Relaxed structures from a DFT study of these cases:
- HfCl4 adsorbed on a full inhibitor layer of butanethiol (bound by BuSH + OH* → C4H9S* + H2O; 5.7 per nm²) on wurtzite CoO(0001) with 5.7 bridging OH per nm² (a model of cobalt's native oxide)
- the reaction [C4H9S]* + HfCl4 → Cl* + [C4H9S]HfCl3 at a full inhibitor layer of butanethiol (bound by BuSH + OH* → C4H9S* + H2O; 5.7 per nm²) on wurtzite CoO(0001) with 5.7 bridging OH per nm² (a model of cobalt's native oxide)
- the reaction HfCl4 → HfCl3* + Cl* at a full inhibitor layer of butanethiol (bound by BuSH + OH* → C4H9S* + H2O; 5.7 per nm²) on wurtzite CoO(0001) with 5.7 bridging OH per nm² (a model of cobalt's native oxide)
- HfCl4 adsorbed on a full inhibitor layer of butanethiol (bound by BuSH + OH* → C4H9S* + H2O; 5.7 per nm²), less one molecule per cell, on wurtzite CoO(0001) with 5.7 bridging OH per nm² (a model of cobalt's native oxide)
- the reaction O-H* + HfCl4 → O-HfCl3* + HCl at a full inhibitor layer of butanethiol (bound by BuSH + OH* → C4H9S* + H2O; 5.7 per nm²), less one molecule per cell, on wurtzite CoO(0001) with 5.7 bridging OH per nm² (a model of cobalt's native oxide)
- the reaction [C4H9S]* + HfCl4 → Cl* + [C4H9S]HfCl3 at a full inhibitor layer of butanethiol (bound by BuSH + OH* → C4H9S* + H2O; 5.7 per nm²), less one molecule per cell, on wurtzite CoO(0001) with 5.7 bridging OH per nm² (a model of cobalt's native oxide)
- the reaction HfCl4 → HfCl3* + Cl* at a full inhibitor layer of butanethiol (bound by BuSH + OH* → C4H9S* + H2O; 5.7 per nm²), less one molecule per cell, on wurtzite CoO(0001) with 5.7 bridging OH per nm² (a model of cobalt's native oxide)

They can include metastable forms and reference structures, such as a clean host or a free molecule. Learned potentials proposed many of the starting structures, and made any amorphous part.

A slab (C28Co48H72O49S7), relaxed in r2SCAN+rVV10 with the first 40 atoms held:
204
Lattice="12.7368 0 0 -6.3684 11.0304 0 0 0 27.5" pbc="T T F"
H 1.754 0.906 6
H 8.122 0.905 6.001
H 0.161 3.662 6
H 6.529 3.664 6.001
H -1.429 6.42 6.001
H 4.937 6.42 6
H -3.023 9.176 6.001
H 3.343 9.177 6.001
O 1.616 0.841 6.953
O 7.983 0.842 6.953
O 4.662 0.851 7.036
O 11.029 0.853 7.035
O 0.023 3.599 6.952
O 3.07 3.609 7.035
O 6.391 3.6 6.953
O 9.437 3.61 7.036
O -1.568 6.356 6.953
O 1.477 6.366 7.035
O 4.799 6.357 6.953
O 7.845 6.368 7.035
O -3.161 9.113 6.953
O -0.115 9.124 7.035
O 3.206 9.114 6.953
O 6.253 9.125 7.036
Co -0.131 1.685 7.573
Co 6.237 1.686 7.574
Co -1.722 4.443 7.574
Co 4.645 4.444 7.574
Co -3.314 7.199 7.574
Co 3.053 7.201 7.574
Co -4.906 9.958 7.574
Co 1.461 9.959 7.574
Co 3.227 1.888 7.74
Co 9.595 1.89 7.74
Co 1.635 4.645 7.739
Co 8.002 4.647 7.74
Co 0.044 7.403 7.741
Co 6.411 7.405 7.739
Co -1.549 10.16 7.74
Co 4.818 10.162 7.739
O -0.106 1.845 9.529
O 6.28 1.867 9.529
O -1.643 4.559 9.542
O 4.742 4.592 9.547
O -3.235 7.343 9.534
O 3.153 7.349 9.541
O 1.602 10.126 9.533
O -4.767 10.154 9.509
O 3.156 1.811 9.69
O 9.508 1.804 9.692
O 1.625 4.578 9.668
O 8.008 4.607 9.677
O -0.14 7.345 9.661
O 6.274 7.336 9.668
O -1.635 10.103 9.684
O 4.705 10.096 9.684
Co 1.486 0.947 10.196
Co 7.849 0.932 10.211
Co -0.036 3.684 10.183
Co 6.355 3.707 10.188
Co 1.521 6.462 10.175
Co -3.249 9.158 10.245
Co 0.008 9.213 10.236
Co 6.374 9.219 10.18
Co 4.758 0.914 10.349
Co 3.201 3.651 10.348
Co -1.717 6.368 10.287
Co 4.689 6.399 10.302
Co 7.912 6.468 10.288
Co 3.119 9.15 10.308
Co 11.106 0.904 10.361
Co 9.553 3.64 10.377
O 1.38 1.022 12.134
O 0.194 3.75 12.096
O 6.59 3.8 12.103
O 1.36 6.546 12.099
O 6.475 9.315 12.093
O 7.711 0.981 12.153
O -1.714 6.207 12.229
O 7.794 6.59 12.218
O -3.251 9.095 12.185
O 0.07 9.277 12.175
O 11.067 0.834 12.335
O 4.726 0.855 12.323
O 9.567 3.54 12.343
O 3.236 3.593 12.314
O 4.726 6.342 12.271
O 3.165 9.048 12.281
Co -0.249 7.414 12.713
Co 1.71 4.743 12.798
Co -4.708 10.224 12.798
Co 1.638 10.181 12.823
Co 3.042 1.724 12.919
Co 9.383 1.673 12.946
Co -0.141 1.957 12.881
Co 6.22 2.013 12.871
Co -1.486 4.391 12.925
Co 4.906 4.49 12.887
Co 8.114 4.778 12.877
Co 3.04 7.183 12.893
Co 6.212 7.511 12.862
Co -1.635 9.995 12.871
Co 4.797 9.98 12.913
Co -3.252 7.286 13.063
O -1.505 8.307 14.034
S 2.775 0.124 14.671
S 8.97 0.084 14.73
S -0.609 3.239 14.734
S 5.71 3.365 14.712
S 2.542 5.766 14.725
S 5.662 8.825 14.701
S 9.133 5.662 14.81
H 0.173 6.251 14.934
H -1.585 8.205 14.987
H 6.652 0.565 15.291
H 1.168 7.654 15.375
H 3.466 2.975 15.474
C 1.066 6.568 15.484
H 0.571 0.364 15.642
H 9.931 2.814 15.6
H 6.866 6.067 15.57
H 3.504 8.379 15.66
C 7.602 0.642 15.828
C 4.449 2.873 15.94
C 1.578 0.61 15.988
H 11.048 1.492 15.958
C 10.938 2.578 15.953
C 7.854 6.291 15.978
H 7.956 7.377 16.036
C 4.528 8.267 16.021
H 1.644 1.693 16.105
H 7.76 1.7 16.05
H 4.603 1.817 16.172
H 4.713 7.202 16.182
H 1.121 9.786 16.85
H 4.392 4.783 16.902
C 0.907 6.191 16.944
H 0.833 5.101 17.023
H -1.219 6.489 17
H 4.509 10.118 17.094
C 1.201 10.851 17.103
C 4.524 3.733 17.187
H -4.611 9.846 17.151
C -1.585 3.149 17.342
H -1.758 4.231 17.321
H 7.869 4.569 17.252
C 8.025 5.651 17.344
C 4.733 9.063 17.296
C -4.475 10.926 17.289
H -0.289 7.924 17.402
H 2.95 0.046 17.54
H 5.466 0.002 17.512
H 1.801 6.492 17.502
C -0.335 6.837 17.55
H 5.518 3.646 17.643
H 5.787 9.014 17.595
H 2.152 10.972 17.633
H -0.544 2.996 17.651
H 2.47 3.408 17.703
H 9.058 5.789 17.688
C 6.415 0.221 18.016
H 9.178 2.632 18.023
H 6.034 6.105 18.02
H 2.804 8.599 18.126
H -0.032 0.252 18.19
H 6.436 1.307 18.169
C 3.448 3.344 18.194
H 10.392 1.405 18.332
C 10.216 2.487 18.348
C 1.025 0.388 18.443
C 7.063 6.231 18.375
C 3.855 8.553 18.433
H 3.581 2.293 18.479
H 7.229 7.312 18.453
H 1.175 1.465 18.57
H 4.077 7.494 18.609
C -0.482 6.525 19.032
H 3.283 5.269 19.171
H -0.53 5.447 19.198
H 0.069 9.455 19.234
C 3.456 4.223 19.437
C 0.099 10.54 19.361
H -1.387 6.971 19.453
H 0.373 6.907 19.597
H -5.173 9.621 19.646
H 3.824 10.399 19.573
H 7.068 4.505 19.687
C 7.219 5.587 19.745
C 4.05 9.339 19.722
C -5.023 10.699 19.746
C 10.393 3.017 19.763
H 10.184 4.088 19.807
H 1.023 10.784 19.892
H 4.418 4.168 19.952
H -0.74 10.824 20
H -3.98 10.86 20.032
H -1.319 2.863 20.112
H 2.679 3.927 20.145
H 8.222 5.756 20.145
H 5.083 9.27 20.068
H 9.722 2.519 20.467
H 6.501 5.986 20.463
H 3.403 8.971 20.521
H 0.715 0.018 20.566

A slab (C28Co48H72O49S7), relaxed in r2SCAN+rVV10 with the first 40 atoms held:
204
Lattice="12.7368 0 0 -6.3684 11.0304 0 0 0 27.5" pbc="T T F"
H 1.754 0.906 6
H 8.122 0.905 6.001
H 0.161 3.662 6
H 6.529 3.664 6.001
H -1.429 6.42 6.001
H 4.937 6.42 6
H -3.023 9.176 6.001
H 3.343 9.177 6.001
O 1.616 0.841 6.953
O 7.983 0.842 6.953
O 4.662 0.851 7.036
O 11.029 0.853 7.035
O 0.023 3.599 6.952
O 3.07 3.609 7.035
O 6.391 3.6 6.953
O 9.437 3.61 7.036
O -1.568 6.356 6.953
O 1.477 6.366 7.035
O 4.799 6.357 6.953
O 7.845 6.368 7.035
O -3.161 9.113 6.953
O -0.115 9.124 7.035
O 3.206 9.114 6.953
O 6.253 9.125 7.036
Co -0.131 1.685 7.573
Co 6.237 1.686 7.574
Co -1.722 4.443 7.574
Co 4.645 4.444 7.574
Co -3.314 7.199 7.574
Co 3.053 7.201 7.574
Co -4.906 9.958 7.574
Co 1.461 9.959 7.574
Co 3.227 1.888 7.74
Co 9.595 1.89 7.74
Co 1.635 4.645 7.739
Co 8.002 4.647 7.74
Co 0.044 7.403 7.741
Co 6.411 7.405 7.739
Co -1.549 10.16 7.74
Co 4.818 10.162 7.739
O -0.105 1.831 9.524
O 6.272 1.864 9.532
O -1.662 4.585 9.544
O -3.214 7.316 9.541
O 3.201 7.382 9.514
O -4.755 10.148 9.506
O 1.575 10.12 9.541
O 4.714 4.589 9.564
O 3.164 1.814 9.7
O 9.495 1.801 9.694
O 1.613 4.544 9.653
O 7.982 4.599 9.679
O -0.15 7.349 9.652
O 6.285 7.323 9.677
O -1.599 10.087 9.693
O 4.728 10.101 9.68
Co 1.538 6.47 10.031
Co -0.063 3.679 10.148
Co 1.492 0.942 10.191
Co 7.835 0.926 10.22
Co 6.331 3.702 10.194
Co -3.228 9.143 10.215
Co 6.388 9.21 10.174
Co 4.691 6.4 10.312
Co 7.929 6.462 10.297
Co 0.02 9.179 10.319
Co 3.123 9.177 10.281
Co 4.758 0.897 10.356
Co 11.101 0.906 10.353
Co 3.178 3.646 10.385
Co 9.542 3.645 10.361
Co -1.686 6.38 10.359
O 1.518 6.517 11.914
O 1.376 1.004 12.128
O 0.128 3.718 12.058
O 6.528 3.801 12.12
O -3.251 9.073 12.149
O 6.481 9.306 12.092
O 7.683 1.001 12.166
O 7.814 6.577 12.232
O 3.173 9.146 12.248
O 4.712 0.809 12.333
O 11.053 0.843 12.324
O 9.559 3.561 12.329
O -1.627 6.259 12.298
O 4.693 6.364 12.306
O 0.119 9.163 12.255
O 3.155 3.603 12.376
Co 1.611 4.741 12.751
Co 3.048 7.295 12.82
Co -1.615 9.912 12.835
Co -4.687 10.202 12.781
Co 3.028 1.696 12.927
Co 9.373 1.699 12.932
Co -0.151 1.934 12.876
Co 6.17 2.012 12.881
Co -1.498 4.418 12.944
Co 4.85 4.509 12.894
Co 8.078 4.753 12.885
Co 6.231 7.504 12.851
Co 4.822 10.002 12.913
Co 1.618 10.21 12.857
Co -0.051 7.291 13.034
Co -3.22 7.266 13.09
O -1.598 8.292 14.067
S 1.58 6.33 14.485
S 2.758 0.08 14.673
S 8.989 0.148 14.738
S -0.591 3.217 14.726
S 5.582 3.38 14.732
S 5.626 8.78 14.693
S 9.107 5.561 14.816
H -1.674 8.36 15.022
H 6.672 0.608 15.318
H 3.293 2.943 15.346
H 6.886 6.226 15.532
H 0.531 0.254 15.605
H 3.421 8.359 15.565
H 10.001 2.785 15.71
C 7.631 0.75 15.826
C 4.243 2.913 15.886
C 4.431 8.182 15.942
C 1.526 0.52 15.969
H 7.762 1.826 15.965
C 11.029 2.599 16.033
C 7.87 6.226 16.004
H 4.576 7.102 16.046
H 11.17 1.519 16.113
H 1.56 1.603 16.103
H -0.805 6.476 16.147
H 4.413 1.876 16.187
H 8.138 7.266 16.211
C 1.302 6.15 16.281
H 0.139 7.946 16.358
H 1.2 5.08 16.478
C 0.048 6.903 16.689
H 3.99 4.857 16.764
H 2.188 6.526 16.798
H 7.509 4.389 17.041
H 1.227 9.977 16.993
C 4.192 3.83 17.095
H -4.632 9.744 17.105
H 4.482 9.975 17.097
C 7.641 0.03 17.16
H -1.617 4.369 17.23
C 7.858 5.401 17.278
C 4.645 8.902 17.261
C -4.531 10.825 17.265
C -1.438 3.295 17.354
H -3.483 11 17.538
H 5.536 0.158 17.575
H -0.38 3.179 17.622
H 2.165 3.291 17.567
H 5.171 3.849 17.586
H 5.688 8.784 17.577
H 8.593 0.225 17.669
H 8.882 5.296 17.656
H 5.957 6.127 17.983
H -2.379 7.051 18.012
H 2.676 8.521 18.033
H 12.624 0.082 18.131
C 6.478 0.459 18.05
H 6.453 1.554 18.111
C 3.126 3.382 18.089
H 9.371 2.86 18.204
C -0.227 6.873 18.188
H -1.548 8.597 18.176
C 0.934 0.236 18.412
H 3.372 2.374 18.443
C 6.98 6.02 18.36
C 3.715 8.406 18.361
C 10.427 2.751 18.479
H -0.246 5.835 18.538
H 3.875 7.332 18.514
C -1.55 7.556 18.516
H 1.054 1.313 18.574
H 10.608 1.674 18.586
H 7.335 7.036 18.571
H 0.595 7.363 18.724
H 2.655 5.318 18.942
C 2.976 4.327 19.272
H 0.264 9.806 19.41
C 0.204 10.897 19.45
H 6.619 4.185 19.462
H 3.764 10.221 19.544
C 6.981 5.202 19.644
H -1.756 7.557 19.588
H -5.261 9.439 19.566
H -2.234 4.527 19.719
C 3.924 9.147 19.674
C -5.127 10.516 19.701
C 10.693 3.453 19.803
H 3.925 4.446 19.802
H 7.469 0.225 19.963
H 2.236 3.961 19.987
H 4.943 9.009 20.042
H -4.091 10.679 20.009
H 5.707 0.131 20.06
H -1 3.328 20.106
H 7.991 5.119 20.052
H 6.345 5.65 20.411
H 3.236 8.8 20.448
H -5.775 10.832 20.52
H 10.063 3.064 20.605

A slab (C28Cl4Co48H72HfO49S7), relaxed in r2SCAN+rVV10 with the first 40 atoms held:
209
Lattice="12.7368 0 0 -6.3684 11.0304 0 0 0 32.5" pbc="T T F"
H 1.754 0.906 6.001
H 8.122 0.905 6.001
H 0.161 3.662 6
H 6.529 3.664 6.001
H -1.429 6.42 6.001
H 4.937 6.42 6.001
H -3.023 9.176 6.001
H 3.343 9.177 6.001
O 1.616 0.841 6.953
O 7.983 0.842 6.953
O 4.662 0.851 7.036
O 11.029 0.853 7.035
O 0.023 3.599 6.952
O 3.07 3.609 7.035
O 6.391 3.6 6.953
O 9.437 3.61 7.036
O -1.568 6.356 6.953
O 1.477 6.366 7.036
O 4.799 6.357 6.953
O 7.845 6.368 7.035
O -3.161 9.113 6.953
O -0.115 9.124 7.035
O 3.206 9.114 6.953
O 6.253 9.125 7.036
Co -0.131 1.685 7.573
Co 6.237 1.686 7.574
Co -1.722 4.443 7.574
Co 4.645 4.444 7.574
Co -3.314 7.199 7.574
Co 3.053 7.201 7.574
Co -4.906 9.958 7.574
Co 1.461 9.959 7.574
Co 3.227 1.888 7.74
Co 9.595 1.89 7.74
Co 1.635 4.645 7.739
Co 8.002 4.647 7.74
Co 0.044 7.403 7.741
Co 6.411 7.405 7.739
Co -1.549 10.16 7.74
Co 4.818 10.162 7.739
O -0.056 1.817 9.543
O 6.314 1.881 9.514
O -1.624 4.575 9.534
O 4.71 4.582 9.539
O -3.241 7.356 9.534
O 3.154 7.368 9.541
O -4.762 10.128 9.532
O 1.586 10.127 9.542
O 3.073 1.814 9.682
O 9.513 1.79 9.684
O 1.617 4.588 9.662
O 8.002 4.62 9.676
O -0.133 7.348 9.671
O 6.264 7.309 9.665
O -1.598 10.12 9.684
O 4.695 10.076 9.68
Co 7.858 0.927 10.231
Co 4.73 0.97 10.241
Co -0.026 3.668 10.17
Co 6.337 3.725 10.159
Co 1.537 6.465 10.173
Co 6.361 9.192 10.176
Co 1.483 0.888 10.321
Co 11.126 0.891 10.324
Co 9.562 3.641 10.32
Co -1.726 6.384 10.282
Co 4.67 6.386 10.3
Co 7.914 6.483 10.302
Co -3.214 9.161 10.26
Co 0.022 9.206 10.275
Co 3.099 9.161 10.333
Co 3.176 3.649 10.354
O 0.188 3.725 12.079
O 6.479 3.811 12.074
O 1.427 6.538 12.102
O 6.444 9.242 12.091
O 4.691 0.997 12.19
O 7.727 0.983 12.176
O -1.735 6.247 12.232
O 7.79 6.57 12.233
O -3.053 9.074 12.191
O 0.081 9.214 12.245
O 11.117 0.843 12.286
O 1.419 0.865 12.307
O 9.573 3.548 12.269
O 3.181 3.585 12.311
O 4.664 6.29 12.256
O 3.078 9.123 12.303
Co -0.195 7.358 12.685
Co -1.564 10.147 12.675
Co 6.234 2.025 12.821
Co 1.68 4.743 12.843
Co 8.035 4.704 12.809
Co -4.666 10.01 12.786
Co 9.442 1.696 12.904
Co -0.119 1.936 12.901
Co -1.507 4.4 12.898
Co 6.145 7.418 12.852
Co 4.747 9.998 12.886
Co 3.047 1.75 12.984
Co 4.822 4.455 12.981
Co 3.058 7.259 12.957
Co 1.589 10.239 13.019
Co -3.287 7.033 13.244
H 5.583 0.639 14.548
O -0.812 10.694 14.501
S 5.415 8.716 14.611
S 5.768 3.285 14.722
S -0.523 3.356 14.681
S 2.774 5.677 14.707
S 9.172 0.27 14.782
S 8.989 5.218 14.789
Cl -4.119 8.686 14.83
Cl -1.091 7.556 14.902
S 2.977 0.739 15.069
H 0.649 1.167 15.4
H 7.287 6.759 15.586
Hf -1.994 9.7 15.827
H 8.191 2.2 15.87
H 10.172 2.971 15.863
H 0.675 5.737 15.874
H 3.388 8.48 15.894
C 1.427 0.741 16.035
H 7.141 0.783 15.975
C 7.766 5.866 15.987
H 1.512 7.288 15.998
C 8.167 1.128 16.075
H 3.814 3.063 16.104
H 7.006 5.092 16.055
C 1.64 6.207 16.062
C 4.45 8.341 16.109
C -1.515 2.93 16.151
H -5.193 10.729 16.231
C 4.88 2.952 16.296
H 4.627 7.285 16.327
H 11.468 1.9 16.414
H 5.065 1.907 16.559
H -1.507 4.911 16.954
H 4.62 10.267 17.03
H 1.489 2.594 17.121
H 5.059 4.886 17.204
H -3.442 6.754 17.23
C 1.607 1.525 17.329
C -1.235 3.902 17.287
C 8.399 6.132 17.341
C 4.893 9.232 17.257
H 5.983 9.211 17.337
Cl -0.097 9.613 17.288
C 5.323 3.849 17.434
C 2.165 5.808 17.428
C 8.675 0.807 17.468
H 6.411 3.813 17.542
H -0.161 3.923 17.501
H 2.183 4.715 17.504
H 9.706 1.154 17.585
H 3.2 6.143 17.55
H 2.322 10.753 17.602
H 2.629 1.388 17.692
H 8.734 5.181 17.767
H 7.232 7.822 17.926
Cl -3.254 9.684 17.869
H -0.381 1.173 18.101
H 9.667 3.484 18.319
H 6.468 6.281 18.269
C 7.424 6.811 18.294
C 0.657 1.072 18.428
H 6.757 1.118 18.369
H 7.805 2.523 18.437
H 0.27 6.086 18.412
H 1.3 7.49 18.444
C 7.79 1.432 18.541
C 1.31 6.401 18.543
H 3.181 8.84 18.504
H 0.817 0.005 18.599
C -2.005 3.561 18.559
C 4.274 8.796 18.58
H 3.592 3.519 18.678
C 4.68 3.423 18.752
H 4.524 7.744 18.761
H 4.88 2.359 18.922
H 11.028 2.57 18.916
H -2.082 5.584 19.341
H 0.746 2.911 19.574
H 4.526 10.695 19.594
C 0.879 1.837 19.724
C -1.799 4.581 19.669
C 7.935 6.88 19.726
H 4.985 5.299 19.802
H -3.873 7.452 19.781
C 4.749 9.638 19.756
C 5.192 4.234 19.934
C 1.806 6.016 19.929
H 5.83 9.545 19.888
C 8.209 1.046 19.952
H 6.273 4.121 20.045
H -0.754 4.619 19.982
H 1.894 1.676 20.096
H 1.846 4.93 20.053
H 8.133 5.881 20.12
H 2.814 6.401 20.103
H 1.814 10.992 20.079
H 9.226 1.383 20.169
H 7.207 7.359 20.384
H 0.182 1.521 20.503
H -2.399 4.336 20.548
H 7.545 1.487 20.698
H 1.158 6.418 20.71
H 4.268 9.334 20.687
H 4.722 3.919 20.868

A slab (C28Co48H72O49S7), relaxed in r2SCAN+rVV10 with the first 40 atoms held:
204
Lattice="12.7368 0 0 -6.3684 11.0304 0 0 0 27.5" pbc="T T F"
H 1.754 0.906 6
H 8.122 0.905 6.001
H 0.161 3.662 6
H 6.529 3.664 6.001
H -1.429 6.42 6.001
H 4.937 6.42 6
H -3.023 9.176 6.001
H 3.343 9.177 6.001
O 1.616 0.841 6.953
O 7.983 0.842 6.953
O 4.662 0.851 7.036
O 11.029 0.853 7.035
O 0.023 3.599 6.952
O 3.07 3.609 7.035
O 6.391 3.6 6.953
O 9.437 3.61 7.036
O -1.568 6.356 6.953
O 1.477 6.366 7.035
O 4.799 6.357 6.953
O 7.845 6.368 7.035
O -3.161 9.113 6.953
O -0.115 9.124 7.035
O 3.206 9.114 6.953
O 6.253 9.125 7.036
Co -0.131 1.685 7.573
Co 6.237 1.686 7.574
Co -1.722 4.443 7.574
Co 4.645 4.444 7.574
Co -3.314 7.199 7.574
Co 3.053 7.201 7.574
Co -4.906 9.958 7.574
Co 1.461 9.959 7.574
Co 3.227 1.888 7.74
Co 9.595 1.89 7.74
Co 1.635 4.645 7.739
Co 8.002 4.647 7.74
Co 0.044 7.403 7.741
Co 6.411 7.405 7.739
Co -1.549 10.16 7.74
Co 4.818 10.162 7.739
O -0.097 1.841 9.532
O 6.273 1.857 9.53
O -1.636 4.552 9.542
O 4.748 4.587 9.542
O -3.228 7.336 9.532
O 3.153 7.345 9.538
O -4.763 10.149 9.511
O 1.6 10.12 9.532
O 3.156 1.806 9.693
O 9.511 1.804 9.692
O 1.626 4.579 9.668
O 8.014 4.604 9.677
O -0.131 7.346 9.664
O 6.283 7.338 9.67
O -1.633 10.105 9.684
O 4.715 10.091 9.687
Co 1.49 0.94 10.207
Co 7.85 0.929 10.201
Co -0.029 3.679 10.188
Co 6.361 3.699 10.177
Co 1.525 6.46 10.185
Co -3.242 9.151 10.24
Co 0.006 9.214 10.247
Co 6.382 9.217 10.196
Co 3.204 3.649 10.339
Co -1.708 6.363 10.283
Co 4.694 6.397 10.287
Co 7.918 6.465 10.289
Co 3.122 9.148 10.298
Co 4.754 0.908 10.367
Co 11.11 0.902 10.355
Co 9.557 3.639 10.383
O 1.382 1.02 12.149
O 7.711 0.971 12.139
O 0.204 3.742 12.103
O 6.591 3.784 12.089
O 1.378 6.547 12.111
O 6.5 9.32 12.112
O -1.693 6.197 12.223
O 7.804 6.579 12.218
O -3.23 9.063 12.18
O 0.06 9.277 12.185
O 11.063 0.836 12.328
O 4.708 0.853 12.342
O 9.574 3.54 12.349
O 3.244 3.603 12.304
O 4.731 6.335 12.251
O 3.162 9.051 12.268
Co -0.233 7.409 12.717
Co 1.718 4.741 12.809
Co 6.214 7.496 12.848
Co -4.653 10.22 12.782
Co 1.635 10.176 12.82
Co 9.373 1.67 12.938
Co 3.022 1.755 12.943
Co -0.148 1.952 12.885
Co 6.217 1.996 12.864
Co -1.473 4.385 12.929
Co 4.914 4.487 12.881
Co 8.108 4.765 12.885
Co 3.062 7.188 12.899
Co -1.643 9.99 12.916
Co 4.793 9.981 12.894
Co -3.23 7.258 13.058
O -1.49 8.276 14.049
S 8.962 0.09 14.723
S 2.864 0.173 14.675
S -0.61 3.229 14.75
S 5.781 3.385 14.683
S 2.596 5.748 14.73
S 5.604 8.791 14.668
S 9.14 5.648 14.814
H 0.232 6.217 14.999
H -1.559 8.148 15
H 6.634 0.499 15.307
H 0.583 0.533 15.418
H 1.225 7.628 15.408
H 9.894 2.8 15.525
C 1.136 6.543 15.524
H 3.632 3.077 15.711
H 6.911 5.962 15.701
H 3.472 8.376 15.703
C 7.588 0.625 15.828
H 7.863 7.447 15.811
C 1.499 0.202 15.915
C 10.887 2.618 15.945
H 11.02 1.537 16.031
H 7.711 1.693 16.022
C 7.892 6.367 15.965
C 4.507 8.303 16.045
C 4.661 2.981 16.065
H -5.017 10.19 16.204
H 4.828 1.936 16.334
H 4.715 7.254 16.271
H 1.752 2.123 16.832
H 4.765 4.944 16.909
H 1.199 9.79 16.892
C 1.021 6.171 16.989
H 4.464 10.22 16.995
C 1.805 1.068 17.121
H 0.944 5.081 17.075
H -1.096 6.504 17.077
C 1.243 10.862 17.12
C 4.915 3.91 17.24
H -1.923 4.366 17.182
C -1.727 3.295 17.297
C 4.741 9.191 17.253
C 8.241 6.038 17.406
H 2.829 0.883 17.463
H 1.933 6.471 17.521
H -0.137 7.916 17.491
H 5.809 9.206 17.491
H 5.963 3.828 17.557
H 8.202 4.952 17.55
H -3.462 6.339 17.613
C -0.201 6.828 17.623
H -0.855 10.98 17.585
H 2.202 11.029 17.624
H -0.702 3.196 17.671
H -0.196 0.915 17.907
H 9.013 2.781 17.907
C 6.469 0.207 18.058
H 2.952 3.696 18.071
H 6.459 1.295 18.197
H 6.268 6.457 18.155
H 7.376 7.813 18.249
H 2.888 8.723 18.249
C 0.832 0.787 18.263
C 10.033 2.689 18.3
H 10.229 1.613 18.38
C 3.989 3.612 18.412
C 7.303 6.728 18.391
C 3.96 8.726 18.476
H -5.45 10.763 18.551
H 4.124 2.57 18.725
H 4.23 7.688 18.697
C -0.342 6.495 19.101
H 0.963 2.725 19.239
H -0.424 5.416 19.249
H 4.033 5.579 19.316
H 0.231 9.461 19.3
C 0.218 10.548 19.412
C 1.071 1.665 19.484
H -1.229 6.96 19.538
H 3.954 10.635 19.509
H 9.916 4.405 19.617
C 4.21 4.538 19.598
C 10.12 3.333 19.676
H 0.529 6.841 19.664
C 4.228 9.593 19.698
C 7.609 6.381 19.841
H 2.08 1.523 19.878
H 1.145 10.838 19.914
H 5.235 4.467 19.971
H 7.54 5.303 20.007
H 5.29 9.578 19.96
H -1.618 3.21 20.101
H 8.622 6.69 20.113
H -0.614 10.805 20.07
H 0.364 1.433 20.284
H 9.403 2.893 20.373
H 3.535 4.299 20.424
H 6.914 6.87 20.526
H 3.663 9.253 20.568
